Relaxed structures from a DFT study of an O vacancy near the interface of amorphous Al2O3 on bixbyite In2O3(001)

They can include metastable forms and reference structures, such as a clean host or a free molecule. Learned potentials proposed many of the starting structures, and made any amorphous part.

A periodic cell (Al44In48O137, charge +1, net moment 1 μB), relaxed in r2SCAN:
229
Lattice="10.1571 0 0 0 10.1571 0 0 0 26.5713" pbc="T T T"
O 6.57 4.12 0.09
O 1.906 4.448 0.121
O 3.83 9.587 0.239
In 2.689 7.825 0.88
In 0.105 4.964 1.045
In 7.864 2.721 1.134
In 7.605 7.758 1.148
In 0.2 9.841 1.102
In 5.332 5.488 1.22
In 5.289 0.587 1.253
In 2.715 2.896 1.276
O 9.307 1.266 2.095
O 1.22 6.467 2.081
O 6.303 9.118 2.118
O 4.22 4.095 2.238
O 4.009 6.857 2.284
O 1.738 9.179 2.383
O 3.654 1.382 2.508
O 8.75 4.165 2.466
O 6.785 6.356 2.514
O 9.076 8.673 2.461
O 6.493 1.769 2.618
O 1.361 3.715 2.671
In 7.824 0.151 3.333
In 2.674 5.316 3.322
In 0.495 7.77 3.637
In 9.979 2.715 3.686
In 5.52 7.785 3.67
In 4.92 2.716 3.772
In 2.665 0.183 3.979
In 7.795 5.252 4.055
O 4 8.753 4.743
O 1.356 1.739 4.809
O 6.45 3.708 4.824
O 9.111 6.836 4.789
O 6.79 9.215 4.842
O 8.746 1.303 4.862
O 3.658 4.175 4.898
O 1.731 6.397 4.869
O 6.322 6.466 5.227
O 1.25 9.143 5.183
O 4.097 1.36 5.253
O 9.211 4.061 5.253
In 0.158 0.523 6.218
In 2.687 2.735 6.224
In 7.781 2.725 6.237
In 5.226 4.931 6.247
In 0.157 5.614 6.226
In 2.67 7.816 6.22
In 7.76 7.805 6.21
In 5.229 9.995 6.207
O 6.338 1.389 7.172
O 1.27 4.076 7.202
O 4.098 6.471 7.191
O 9.189 9.144 7.168
O 8.732 6.385 7.549
O 3.645 9.239 7.536
O 1.722 1.306 7.57
O 9.121 1.754 7.636
O 6.803 4.153 7.559
O 1.339 6.846 7.639
O 6.412 8.775 7.614
O 4.029 3.688 7.666
In 7.758 0.189 8.401
In 2.686 5.269 8.437
In 0.504 2.727 8.765
In 5.575 2.729 8.78
In 4.869 7.819 8.752
In 9.951 7.809 8.764
In 2.679 0.192 9.105
In 7.776 5.271 9.098
O 6.422 6.85 9.835
O 6.798 1.306 9.934
O 4.018 1.759 9.93
O 9.123 3.688 9.871
O 1.333 8.781 9.884
O 8.724 9.235 9.934
O 1.72 4.15 9.987
O 3.642 6.404 9.964
O 6.374 4.087 10.308
O 9.201 6.457 10.332
O 4.09 9.175 10.311
O 1.253 1.387 10.353
In 5.201 0.552 11.319
In 7.798 2.734 11.279
In 0.149 4.902 11.31
In 5.257 5.631 11.284
In 2.685 7.841 11.298
In 7.73 7.811 11.283
In 0.121 10.017 11.304
In 2.681 2.703 11.35
O 4.142 4.058 12.179
O 6.284 9.153 12.229
O 1.246 6.447 12.342
O 9.189 1.392 12.383
O 6.429 1.834 12.62
O 6.811 6.381 12.616
O 9.096 8.785 12.647
O 8.772 4.136 12.655
O 4.031 6.9 12.688
O 1.682 9.211 12.658
O 1.378 3.671 12.776
O 3.625 1.331 12.851
In 7.675 0.154 13.425
In 2.748 5.293 13.398
In 4.941 2.77 13.835
In 0.402 7.753 13.795
In 10.001 2.747 13.932
In 5.515 7.765 13.93
In 7.889 5.323 14.168
In 2.555 0.088 14.274
O 3.93 4.344 14.841
O 8.94 6.987 14.898
O 6.976 8.98 14.875
O 4.153 9.077 15.009
O 1.073 1.432 15.108
O 6.739 3.584 15.07
O 8.687 1.129 15.206
O 5.809 1.28 15.181
O 2.115 6.284 15.249
O 6.138 6.179 15.275
O 9.367 4.167 15.381
O 1.112 8.917 15.439
Al 7.268 2.017 15.791
Al 7.986 8.079 15.93
Al 4.772 0.198 16.063
Al 10.133 0.18 16.098
Al 5.979 4.726 16.216
O 3.351 1.21 16.319
Al 3.096 4.963 16.301
O 1.65 3.899 16.462
Al 1.715 7.348 16.647
Al 1.903 2.105 16.763
Al 0.092 4.784 16.761
O 9.123 9.054 16.915
O 4.636 4.061 17.167
O 0.184 6.511 17.255
O 7.033 7.631 17.346
O 7.443 4.866 17.369
O 0.604 1.084 17.549
O 5.637 9.986 17.524
O 7.342 2.073 17.566
O 3.049 6.237 17.589
O 1.436 8.552 17.988
Al 9.838 8.093 18.322
Al 8.008 3.504 18.409
O 9.784 3.961 18.38
Al 7.439 6.299 18.368
O 2.408 2.766 18.535
Al 5.859 8.433 18.451
Al 4.137 3.167 18.593
Al 6.534 0.852 18.717
O 4.192 8.197 18.954
O 5.919 6.442 19.215
Al 0.725 0.667 19.277
Al 3.829 6.376 19.273
Al 2.576 8.715 19.291
O 5.008 1.786 19.421
O 8.75 6.926 19.422
Al 1.077 3.541 19.468
O 6.822 9.395 19.567
O 9.724 9.472 19.622
O 6.905 3.872 19.72
O 4.184 4.524 19.707
O 2.414 0.229 19.797
O 7.693 1.412 20.083
O 2.193 7.212 20.108
O 0.252 2.131 20.206
O 1.796 4.66 20.644
Al 5.885 5.222 20.583
Al 8.215 9.816 20.651
Al 3.906 0.932 20.799
Al 6.453 2.515 20.941
O 4.381 6.287 21.179
Al 8.483 6.778 21.225
Al 1.538 6.263 21.41
O 3.058 2.358 21.509
Al 3.597 4.149 21.477
Al 9.249 2.235 21.605
O 7.231 5.678 21.695
O 5.499 1.161 21.787
O 5.415 3.889 21.785
O 7.858 8.365 21.794
O 3.724 9.407 21.782
O 9.989 6.123 21.944
O 9.139 0.5 22.037
O 7.749 2.951 22.114
Al 4.022 7.655 22.184
O 0.195 3.297 22.593
O 2.382 7.198 22.749
Al 1.882 2.681 22.88
O 1.499 0.796 23.006
Al 6.893 4.239 23.058
O 2.799 4.332 23.075
Al 9.941 4.912 23.337
Al 6.937 8.295 23.348
Al 2.865 9.887 23.255
Al 10.118 0.011 23.397
Al 5.636 1.123 23.531
O 5.233 7.721 23.487
O 0.176 8.501 23.914
O 6.857 10.003 24.019
O 8.416 4.687 24.117
O 3.997 0.699 24.199
O 6.05 2.697 24.157
O 6.093 5.351 24.206
O 7.965 7.376 24.42
O 0.952 5.725 24.459
Al 1.717 7.465 24.458
O 1.729 2.845 24.67
O 9.463 0.992 24.782
Al 4.853 6.442 24.91
Al 2.384 4.568 24.951
Al 7.501 5.777 25.274
Al 7.888 0.349 25.398
O 3.235 7.106 25.376
Al 9.439 7.801 25.405
O 4.129 4.745 25.502
Al 0.416 2.172 25.616
Al 5.32 3.421 25.566
Al 3.243 0.764 25.851
O 0.928 8.075 26.206
O 6.073 6.798 26.278
O 8.617 9.156 26.318
O 4.236 2.164 26.421
O 6.924 1.2 26.528
O 9.554 3.213 26.531
O 8.832 6.354 26.517
O 1.556 1.101 26.558

A periodic cell (Al44In48O137, charge +1, net moment 1 μB), relaxed in r2SCAN:
229
Lattice="10.1571 0 0 0 10.1571 0 0 0 26.5713" pbc="T T T"
O 6.533 4.13 0.084
O 1.946 4.484 0.247
O 3.821 9.594 0.202
In 2.716 7.846 0.989
In 7.876 2.736 1.127
In 0.214 9.909 1.108
In 0.103 4.978 1.159
In 7.626 7.801 1.176
In 5.31 0.593 1.253
In 2.729 2.874 1.33
In 5.4 5.511 1.304
O 9.324 1.31 2.088
O 1.238 6.503 2.116
O 6.299 9.128 2.126
O 4.238 4.099 2.24
O 4.043 6.861 2.345
O 1.748 9.235 2.385
O 3.679 1.369 2.502
O 8.735 4.171 2.484
O 6.841 6.392 2.543
O 9.097 8.717 2.464
O 6.512 1.781 2.612
O 1.365 3.73 2.705
In 7.832 0.171 3.354
In 2.698 5.324 3.367
In 9.987 2.718 3.722
In 0.492 7.799 3.671
In 5.54 7.804 3.718
In 4.949 2.719 3.789
In 2.684 0.193 4.012
In 7.809 5.26 4.098
O 1.372 1.742 4.827
O 6.469 3.712 4.842
O 9.12 6.847 4.808
O 4.006 8.763 4.771
O 8.761 1.306 4.877
O 3.678 4.172 4.912
O 1.735 6.405 4.893
O 6.805 9.226 4.86
O 1.261 9.148 5.2
O 4.116 1.369 5.26
O 9.226 4.064 5.274
O 6.333 6.469 5.252
In 0.17 0.52 6.239
In 2.7 2.735 6.244
In 0.172 5.615 6.249
In 2.68 7.816 6.245
In 7.773 7.807 6.235
In 5.237 9.999 6.232
In 7.793 2.724 6.259
In 5.237 4.932 6.27
O 6.348 1.388 7.188
O 1.28 4.071 7.224
O 4.106 6.468 7.213
O 9.206 9.138 7.191
O 1.735 1.3 7.59
O 6.809 4.147 7.574
O 8.744 6.378 7.565
O 6.422 8.774 7.635
O 3.655 9.237 7.561
O 9.131 1.744 7.652
O 4.035 3.685 7.685
O 1.354 6.842 7.667
In 7.772 0.179 8.412
In 2.693 5.26 8.454
In 0.515 2.715 8.778
In 5.576 2.715 8.785
In 4.879 7.809 8.767
In 9.961 7.799 8.779
In 2.682 0.178 9.125
In 7.785 5.258 9.106
O 6.429 6.831 9.841
O 6.802 1.285 9.941
O 4.024 1.746 9.948
O 9.132 3.678 9.87
O 1.339 8.764 9.917
O 1.732 4.135 10.016
O 3.648 6.384 9.986
O 8.731 9.223 9.957
O 6.371 4.065 10.32
O 9.216 6.445 10.348
O 4.088 9.151 10.336
O 1.255 1.37 10.38
In 5.213 0.523 11.311
In 7.805 2.709 11.264
In 0.163 4.892 11.316
In 5.257 5.606 11.28
In 2.681 7.813 11.316
In 7.743 7.789 11.283
In 0.127 9.989 11.322
In 2.686 2.684 11.364
O 4.147 4.038 12.23
O 6.29 9.121 12.236
O 9.189 1.36 12.389
O 1.25 6.422 12.386
O 6.445 1.796 12.614
O 8.779 4.108 12.618
O 6.811 6.356 12.601
O 4.028 6.871 12.7
O 9.101 8.758 12.678
O 1.669 9.169 12.706
O 1.415 3.653 12.822
O 3.626 1.301 12.859
In 7.678 0.12 13.428
In 2.769 5.281 13.434
In 4.951 2.729 13.807
In 0.402 7.723 13.84
In 10.003 2.705 13.892
In 5.525 7.75 13.903
In 7.889 5.298 14.13
In 2.566 0.05 14.28
O 4.087 4.433 14.911
O 8.92 6.963 14.9
O 6.951 8.979 14.901
O 6.718 3.551 15.026
O 4.151 9.011 15.005
O 1.031 1.354 15.085
O 8.665 1.085 15.233
O 5.795 1.241 15.162
O 9.361 4.157 15.273
O 2.094 6.21 15.303
O 6.196 6.213 15.264
O 1.147 8.837 15.55
Al 7.24 1.989 15.765
Al 7.925 8.015 15.931
Al 4.774 0.142 16.031
Al 10.097 0.104 16.092
Al 5.821 4.704 16.064
O 3.343 1.164 16.213
Al 3.069 4.92 16.328
O 1.634 3.833 16.434
Al 1.887 2.01 16.7
Al 0.058 4.753 16.656
Al 1.709 7.298 16.719
O 9.102 8.969 16.924
O 4.599 4.03 17.206
O 0.147 6.45 17.229
O 7.311 4.851 17.301
O 6.952 7.639 17.377
O 0.623 0.959 17.523
O 7.231 2.032 17.544
O 3.097 6.209 17.604
O 5.532 9.972 17.563
O 9.627 3.776 18.108
O 1.439 8.322 18.249
Al 7.877 3.496 18.305
Al 7.398 6.261 18.315
Al 9.797 8.016 18.343
O 2.376 2.622 18.453
Al 5.795 8.451 18.477
Al 4.061 3.114 18.58
Al 6.488 0.841 18.723
Al 0.915 3.444 19.142
O 4.154 8.084 19.061
Al 4.036 6.238 19.174
O 5.912 6.343 19.228
Al 0.717 0.58 19.253
O 4.979 1.784 19.421
O 8.698 6.874 19.408
Al 2.565 8.627 19.569
O 6.767 9.4 19.59
O 9.67 9.428 19.613
O 6.913 3.873 19.733
O 4.069 4.455 19.72
O 2.384 0.209 19.846
O 1.328 4.936 19.808
O 7.687 1.404 20.084
O 0.229 2.091 20.095
Al 6.015 5.249 20.679
Al 8.197 9.791 20.652
Al 3.943 0.98 20.776
O 2.303 7.409 20.846
Al 6.484 2.521 20.958
Al 1.45 5.889 21.194
O 4.463 6.216 21.231
Al 8.541 6.782 21.232
Al 9.214 2.212 21.47
Al 3.773 4.216 21.482
O 3.121 2.45 21.585
O 3.878 9.498 21.636
O 5.517 1.226 21.795
O 5.487 3.907 21.83
O 7.333 5.664 21.762
O 7.858 8.348 21.79
O 9.171 0.496 21.994
O 10.024 6.126 21.965
O 7.771 2.927 22.118
Al 3.889 7.68 22.091
O 0.137 3.321 22.424
O 2.36 4.792 22.351
Al 1.778 2.747 22.745
O 1.531 0.834 23.056
Al 7.005 4.196 23.123
Al 2.923 9.908 23.069
Al 10.015 4.92 23.331
Al 6.907 8.253 23.339
Al 10.11 0.065 23.4
O 5.214 7.639 23.431
O 2.64 8.217 23.355
Al 5.648 1.095 23.53
O 0.14 8.591 24.001
O 6.861 9.979 24.007
O 3.987 0.621 24.176
O 6.112 2.652 24.161
O 8.514 4.671 24.163
O 6.178 5.301 24.245
O 0.986 5.86 24.444
O 7.953 7.372 24.432
O 1.641 3.192 24.492
O 9.453 1.1 24.741
Al 1.688 7.553 24.667
Al 4.862 6.399 24.858
O 4.061 4.63 25.062
Al 2.32 4.824 25.173
Al 7.541 5.779 25.311
Al 7.897 0.397 25.373
Al 9.396 7.86 25.419
Al 0.441 2.306 25.526
Al 5.321 3.446 25.499
O 3.173 6.867 25.529
Al 3.301 0.808 25.837
O 6.035 6.768 26.272
O 0.947 8.15 26.256
O 8.617 9.217 26.319
O 1.608 1.211 26.391
O 4.253 2.211 26.389
O 6.928 1.222 26.517
O 9.598 3.276 26.543
O 8.85 6.401 26.538

A periodic cell (Al44In48O137, charge +2), relaxed in r2SCAN:
229
Lattice="10.1571 0 0 0 10.1571 0 0 0 26.5713" pbc="T T T"
O 6.928 1.218 0.009
O 9.562 3.272 0.027
O 1.923 4.474 0.144
O 6.398 4.061 0.196
O 3.86 9.639 0.265
In 2.714 7.923 0.975
In 7.833 2.761 1.177
In 0.13 4.97 1.191
In 7.661 7.805 1.2
In 0.232 9.923 1.209
In 5.319 0.611 1.302
In 2.752 2.904 1.29
In 5.394 5.576 1.311
O 9.325 1.322 2.121
O 1.266 6.507 2.132
O 4.209 4.154 2.242
O 6.322 9.144 2.16
O 4.06 6.913 2.38
O 3.686 1.419 2.519
O 8.739 4.183 2.516
O 9.098 8.726 2.536
O 1.785 9.255 2.489
O 6.856 6.409 2.566
O 6.511 1.792 2.67
O 1.373 3.734 2.671
In 7.834 0.177 3.386
In 2.709 5.355 3.367
In 9.996 2.738 3.731
In 0.521 7.812 3.699
In 5.548 7.827 3.734
In 4.934 2.761 3.794
In 2.702 0.223 4.051
In 7.814 5.281 4.118
O 1.375 1.769 4.838
O 6.464 3.738 4.848
O 9.134 6.86 4.828
O 4.021 8.788 4.805
O 8.769 1.327 4.891
O 3.674 4.197 4.921
O 1.748 6.419 4.909
O 6.809 9.243 4.89
O 1.271 9.169 5.247
O 4.121 1.397 5.278
O 9.23 4.08 5.287
O 6.337 6.489 5.269
In 5.237 10.017 6.25
In 0.17 0.54 6.255
In 7.791 2.743 6.264
In 2.7 2.757 6.256
In 5.237 4.953 6.281
In 0.172 5.634 6.263
In 2.683 7.836 6.266
In 7.774 7.823 6.25
O 6.349 1.407 7.186
O 1.28 4.089 7.227
O 4.104 6.486 7.221
O 9.201 9.156 7.199
O 1.734 1.322 7.596
O 6.807 4.163 7.575
O 8.738 6.393 7.573
O 6.418 8.79 7.647
O 3.654 9.258 7.576
O 9.128 1.76 7.656
O 4.035 3.706 7.686
O 1.349 6.856 7.676
In 7.769 0.195 8.417
In 2.688 5.276 8.46
In 0.511 2.731 8.783
In 5.57 2.729 8.787
In 4.873 7.83 8.779
In 9.951 7.812 8.789
In 2.67 0.194 9.136
In 7.774 5.275 9.114
O 6.419 6.846 9.843
O 6.79 1.298 9.932
O 4.012 1.762 9.94
O 9.12 3.692 9.859
O 1.327 8.782 9.911
O 1.725 4.147 10.013
O 3.639 6.399 9.984
O 8.72 9.234 9.959
O 6.355 4.08 10.313
O 9.2 6.459 10.35
O 4.075 9.165 10.342
O 1.239 1.382 10.381
In 5.2 0.54 11.313
In 7.794 2.719 11.257
In 0.148 4.9 11.315
In 5.241 5.617 11.281
In 2.665 7.824 11.314
In 7.726 7.805 11.29
In 0.107 10.001 11.328
In 2.674 2.693 11.364
O 4.131 4.052 12.238
O 6.273 9.137 12.237
O 9.164 1.366 12.388
O 1.239 6.43 12.361
O 6.427 1.821 12.593
O 8.759 4.116 12.6
O 6.788 6.363 12.596
O 4.008 6.876 12.695
O 9.076 8.774 12.68
O 1.648 9.173 12.69
O 3.616 1.312 12.842
O 1.4 3.66 12.814
In 7.644 0.136 13.45
In 2.751 5.287 13.432
In 4.938 2.745 13.803
In 0.371 7.713 13.818
In 9.99 2.705 13.883
In 5.505 7.754 13.895
In 7.857 5.29 14.12
In 2.547 0.052 14.259
O 4.083 4.445 14.938
O 8.894 6.952 14.876
O 6.922 8.972 14.913
O 6.684 3.577 15.047
O 4.136 9.02 14.985
O 5.822 1.243 15.094
O 1.006 1.34 15.061
O 8.645 1.09 15.242
O 9.337 4.165 15.236
O 2.031 6.186 15.266
O 6.191 6.239 15.274
O 1.117 8.819 15.52
Al 7.231 2.014 15.765
Al 7.876 7.963 15.923
Al 4.784 0.171 15.969
Al 10.069 0.08 16.075
O 3.351 1.19 16.124
Al 5.772 4.732 16.084
Al 3.023 4.912 16.327
O 1.605 3.811 16.423
Al 0.023 4.734 16.636
Al 1.891 1.989 16.667
Al 1.658 7.297 16.669
O 9.061 8.94 16.902
O 0.115 6.438 17.216
O 4.552 4.09 17.279
O 7.24 4.894 17.332
O 6.903 7.623 17.403
O 0.659 0.902 17.494
O 7.179 2.081 17.538
O 5.557 10.089 17.509
O 3.011 6.221 17.561
O 9.561 3.653 17.981
O 1.392 8.365 18.196
Al 7.83 3.532 18.294
Al 9.752 7.968 18.307
O 2.371 2.591 18.438
Al 7.274 6.263 18.4
Al 5.805 8.579 18.377
Al 6.471 0.918 18.722
Al 4.006 3.193 18.68
O 4.202 8.129 18.838
Al 0.82 3.306 19.041
Al 3.932 6.282 19.129
Al 0.743 0.447 19.207
O 5.82 6.304 19.374
O 8.648 6.857 19.404
Al 2.634 8.578 19.42
O 4.976 1.836 19.482
O 9.64 9.358 19.603
O 6.73 9.456 19.574
O 0.92 4.833 19.722
O 6.932 3.879 19.773
O 3.875 4.541 19.828
O 2.414 0.113 19.885
O 0.223 1.948 20.012
O 7.709 1.42 20.087
O 2.605 7.051 20.378
Al 8.177 9.768 20.629
Al 3.985 0.933 20.828
Al 6.1 5.252 20.813
Al 6.479 2.504 20.996
Al 1.507 5.761 20.955
Al 8.636 6.814 21.22
Al 9.167 2.149 21.335
O 3.182 2.408 21.648
Al 3.831 4.28 21.634
O 4.642 6.072 21.653
O 3.946 9.389 21.68
O 5.552 1.156 21.824
O 7.534 5.603 21.802
O 7.847 8.334 21.785
O 5.547 3.845 21.862
O 0.185 6.643 21.861
O 9.159 0.462 21.971
O 7.795 2.842 22.157
O 0.156 3.216 22.239
Al 4.154 7.625 22.219
O 2.264 4.796 22.253
Al 1.744 2.543 22.657
O 1.553 0.704 23.025
Al 2.925 9.74 23.099
Al 7.152 4.138 23.173
O 2.613 7.971 23.161
Al 1.016 7.276 23.319
Al 10.063 0.135 23.403
Al 7.057 8.274 23.413
Al 5.66 1.054 23.563
Al 0.181 4.389 23.65
O 5.351 7.707 23.601
O 0.125 8.64 23.953
O 6.918 9.981 24.047
O 3.974 0.503 24.192
O 6.129 2.611 24.2
O 8.693 4.59 24.186
O 6.359 5.269 24.316
O 1.326 3.139 24.355
O 1.052 5.868 24.391
O 8.17 7.368 24.424
O 9.451 1.07 24.803
O 4.086 4.657 24.867
Al 5.065 6.405 24.932
Al 7.771 5.818 25.278
Al 7.891 0.384 25.447
Al 2.544 5.348 25.376
Al 5.297 3.459 25.481
Al 0.412 2.275 25.62
Al 9.594 7.919 25.562
O 3.486 6.805 25.845
Al 3.307 0.795 25.854
O 4.221 2.237 26.342
O 6.276 6.762 26.303
O 1.651 1.284 26.443
O 8.573 9.187 26.351
O 0.913 8.407 26.474
O 9.009 6.393 26.565

A periodic cell (Al44In48O137, charge +2), relaxed in r2SCAN:
229
Lattice="10.1571 0 0 0 10.1571 0 0 0 26.5713" pbc="T T T"
O 6.539 4.126 0.125
O 1.981 4.486 0.234
O 3.871 9.642 0.223
In 2.778 7.876 0.985
In 7.909 2.754 1.133
In 0.256 9.923 1.11
In 0.144 4.987 1.156
In 7.663 7.818 1.17
In 5.352 0.625 1.25
In 2.771 2.884 1.321
In 5.444 5.523 1.323
O 9.363 1.319 2.094
O 1.284 6.512 2.113
O 6.338 9.15 2.126
O 4.261 4.121 2.247
O 4.085 6.878 2.354
O 1.787 9.247 2.385
O 3.712 1.389 2.507
O 8.77 4.187 2.487
O 9.135 8.73 2.467
O 6.542 1.797 2.624
O 6.882 6.416 2.554
O 1.397 3.734 2.695
In 7.863 0.181 3.351
In 2.725 5.333 3.364
In 10.015 2.733 3.722
In 0.524 7.803 3.665
In 5.577 7.824 3.717
In 4.97 2.732 3.793
In 2.711 0.206 4.013
In 7.834 5.272 4.102
O 1.394 1.748 4.819
O 6.489 3.727 4.835
O 9.146 6.859 4.803
O 4.031 8.774 4.763
O 8.784 1.32 4.87
O 3.697 4.179 4.91
O 1.758 6.414 4.885
O 6.832 9.24 4.858
O 6.352 6.48 5.25
O 1.282 9.159 5.189
O 4.136 1.377 5.259
O 9.243 4.074 5.27
In 0.185 0.526 6.237
In 2.715 2.741 6.245
In 0.186 5.627 6.249
In 2.696 7.824 6.242
In 7.789 7.817 6.237
In 5.252 10.006 6.235
In 7.806 2.733 6.258
In 5.252 4.942 6.271
O 6.363 1.396 7.181
O 1.29 4.076 7.204
O 4.115 6.475 7.198
O 9.218 9.147 7.184
O 3.663 9.246 7.548
O 1.744 1.306 7.576
O 9.14 1.748 7.64
O 6.818 4.152 7.563
O 8.749 6.381 7.554
O 6.43 8.78 7.627
O 4.048 3.693 7.673
O 1.358 6.853 7.653
In 7.779 0.188 8.419
In 2.697 5.264 8.448
In 0.517 2.719 8.774
In 5.578 2.717 8.789
In 4.882 7.817 8.767
In 9.961 7.8 8.784
In 2.68 0.179 9.121
In 7.78 5.263 9.104
O 6.426 6.837 9.835
O 6.794 1.286 9.944
O 4.02 1.74 9.927
O 9.117 3.666 9.861
O 1.337 8.772 9.9
O 8.73 9.223 9.949
O 1.725 4.133 9.984
O 3.647 6.395 9.963
O 6.371 4.071 10.304
O 9.195 6.443 10.33
O 4.089 9.157 10.324
O 1.246 1.363 10.361
In 5.198 0.532 11.329
In 2.678 2.674 11.346
In 7.782 2.709 11.28
In 0.132 4.875 11.296
In 5.247 5.606 11.275
In 2.679 7.822 11.305
In 7.731 7.796 11.288
In 0.121 9.991 11.332
O 4.141 4.024 12.173
O 6.279 9.128 12.242
O 1.228 6.425 12.302
O 9.166 1.357 12.388
O 6.422 1.808 12.642
O 8.739 4.117 12.624
O 6.79 6.366 12.6
O 4.016 6.864 12.681
O 9.093 8.755 12.671
O 1.665 9.162 12.697
O 3.615 1.288 12.839
O 1.35 3.635 12.751
In 2.721 5.26 13.341
In 7.662 0.115 13.449
In 4.909 2.716 13.848
In 0.394 7.686 13.816
In 9.973 2.714 13.898
In 5.505 7.742 13.915
In 7.835 5.301 14.135
In 2.568 0.043 14.282
O 3.805 4.249 14.816
O 8.883 6.969 14.886
O 6.944 8.962 14.922
O 4.135 8.984 15.011
O 1.04 1.384 15.075
O 6.662 3.561 15.099
O 8.659 1.114 15.23
O 5.786 1.206 15.198
O 1.953 6.228 15.173
O 9.298 4.153 15.292
O 6.083 6.158 15.25
O 1.108 8.863 15.511
Al 7.218 1.989 15.783
Al 7.96 8.047 15.965
Al 4.781 0.081 16.078
Al 10.104 0.156 16.088
O 3.341 1.118 16.206
Al 5.938 4.745 16.231
Al 2.974 4.909 16.22
O 1.549 3.841 16.493
Al 1.622 7.333 16.613
Al 1.923 2.028 16.684
Al 10.147 4.788 16.663
O 9.117 9.037 16.939
O 4.569 4.121 17.174
O 0.074 6.503 17.199
O 7.352 4.885 17.396
O 7.026 7.6 17.402
O 0.649 1.019 17.526
O 2.871 6.191 17.457
O 7.22 2.038 17.562
O 5.498 9.874 17.636
O 9.627 3.848 18.182
O 1.471 8.372 18.187
O 2.471 2.666 18.448
Al 7.887 3.476 18.373
Al 7.548 6.3 18.422
Al 9.839 8.09 18.353
Al 4.136 3.224 18.61
Al 5.827 8.283 18.611
Al 6.48 0.804 18.717
O 4.12 7.871 19.001
Al 0.994 3.485 19.073
Al 3.239 6.155 19.182
Al 0.766 0.635 19.252
O 5.025 1.847 19.429
O 6.24 6.614 19.516
O 8.894 6.911 19.462
Al 2.641 8.673 19.488
O 6.787 9.419 19.63
O 9.72 9.496 19.613
O 4.125 4.619 19.747
O 1.56 5.024 19.669
O 2.444 0.234 19.829
O 6.897 3.92 19.753
O 7.744 1.451 20.069
O 0.317 2.164 20.097
O 2.334 7.245 20.578
Al 8.235 9.816 20.649
Al 5.991 5.347 20.709
Al 3.997 1.016 20.768
Al 6.507 2.551 20.958
Al 1.424 5.853 21.187
Al 8.536 6.788 21.243
Al 9.227 2.226 21.44
O 3.182 2.476 21.58
Al 3.84 4.302 21.567
O 4.491 6.125 21.595
O 3.924 9.46 21.591
O 5.56 1.212 21.792
O 5.531 3.894 21.839
O 7.363 5.656 21.831
O 7.922 8.372 21.814
O 9.212 0.517 21.986
O 10.034 6.098 21.957
O 7.799 2.931 22.129
Al 4.086 7.701 22.196
O 2.292 4.729 22.309
O 0.145 3.312 22.429
Al 1.802 2.749 22.694
O 1.577 0.825 23.013
Al 2.956 9.889 23.026
Al 7.046 4.231 23.105
Al 10.056 4.907 23.338
O 2.681 8.169 23.273
Al 10.154 0.078 23.383
Al 7.017 8.309 23.375
Al 5.689 1.108 23.529
O 5.33 7.74 23.535
O 0.219 8.61 24.006
O 6.936 10.022 24.021
O 4.018 0.588 24.159
O 6.132 2.66 24.173
O 8.565 4.682 24.189
O 6.221 5.295 24.305
O 1.062 5.863 24.442
O 1.675 3.161 24.471
O 8.037 7.391 24.456
O 9.509 1.103 24.742
Al 1.77 7.56 24.665
Al 4.928 6.452 24.893
O 4.07 4.694 25.04
Al 2.329 4.754 25.144
Al 7.617 5.802 25.316
Al 7.956 0.425 25.387
Al 9.478 7.883 25.436
Al 0.475 2.303 25.528
Al 5.353 3.511 25.472
O 3.278 7.003 25.558
Al 3.343 0.828 25.819
O 6.115 6.79 26.309
O 1.008 8.164 26.262
O 8.682 9.238 26.332
O 1.645 1.219 26.407
O 4.273 2.251 26.363
O 6.985 1.228 26.543
O 9.638 3.279 26.55
O 8.916 6.415 26.559
